Relaxed point defects in Mg2TiSn2Se8 (P212121)

Each is one defect in a periodic cell, named by the atoms that it adds and removes. Nearby atoms may have rearranged, and its site needn't be the most stable one. Unless it was free, the lattice is the bulk crystal's, which may come from another functional.

One interstitial Cu atom (CuMg8Se32Sn8Ti4, net moment 0.9 μB), relaxed in r2SCAN with the lattice free:
53
Lattice="-10.9637 0.0023 -0.0119 -10.9756 0.0244 -11.0268 -21.9253 -11.0449 -0.0014" pbc="T T T"
Ti -37.111 -9.574 -9.884
Mg -34.22 -6.965 -9.796
Se -31.466 -6.925 -9.754
Se -23.285 -4.217 -9.704
Sn -20.585 -4.211 -9.698
Sn -17.779 -1.273 -9.682
Se -15.056 -1.226 -9.661
Se -39.598 -9.669 -9.589
Se -34.459 -9.651 -9.601
Se -26.022 -7.042 -9.634
Se -20.488 -1.452 -9.517
Se -17.889 -4.036 -9.433
Cu -24.661 -2.745 -8.369
Se -36.951 -9.546 -7.139
Se -23.383 -6.991 -7.062
Se -20.375 -4.107 -6.978
Se -15.2 -4.117 -6.984
Se -17.834 -1.538 -6.95
Sn -34.209 -9.762 -6.892
Sn -26.088 -6.808 -6.873
Se -28.784 -6.709 -6.92
Se -31.545 -9.713 -6.841
Se -12.388 -1.427 -6.783
Mg -9.633 -1.381 -6.765
Ti -17.768 -4.101 -6.657
Mg -27.38 -10.981 -5.515
Mg -21.906 -5.562 -5.53
Se -17.889 -4.061 -4.261
Mg -15.105 -4.078 -4.253
Ti -12.199 -1.388 -4.257
Se -34.302 -9.807 -4.202
Sn -31.621 -9.758 -4.182
Se -26.107 -6.794 -4.216
Sn -17.791 -6.816 -4.204
Se -12.367 -3.962 -4.131
Se -14.9 -1.385 -4.069
Se -28.88 -9.554 -4.021
Se -9.705 -1.365 -4.047
Se -20.488 -6.967 -3.924
Se -12.404 -1.466 -1.605
Se -23.151 -6.906 -1.472
Se -18.003 -6.929 -1.486
Se -15.014 -4.041 -1.525
Se -20.518 -9.466 -1.439
Se -20.517 -4.276 -1.371
Sn -12.273 -4.253 -1.419
Sn -4.163 -1.307 -1.372
Mg -28.738 -9.631 -1.28
Se -25.962 -9.631 -1.272
Se -6.804 -1.32 -1.312
Ti -20.67 -6.857 -1.153
Mg -16.496 -5.494 -0.04
Mg -10.958 -0.018 -0.044
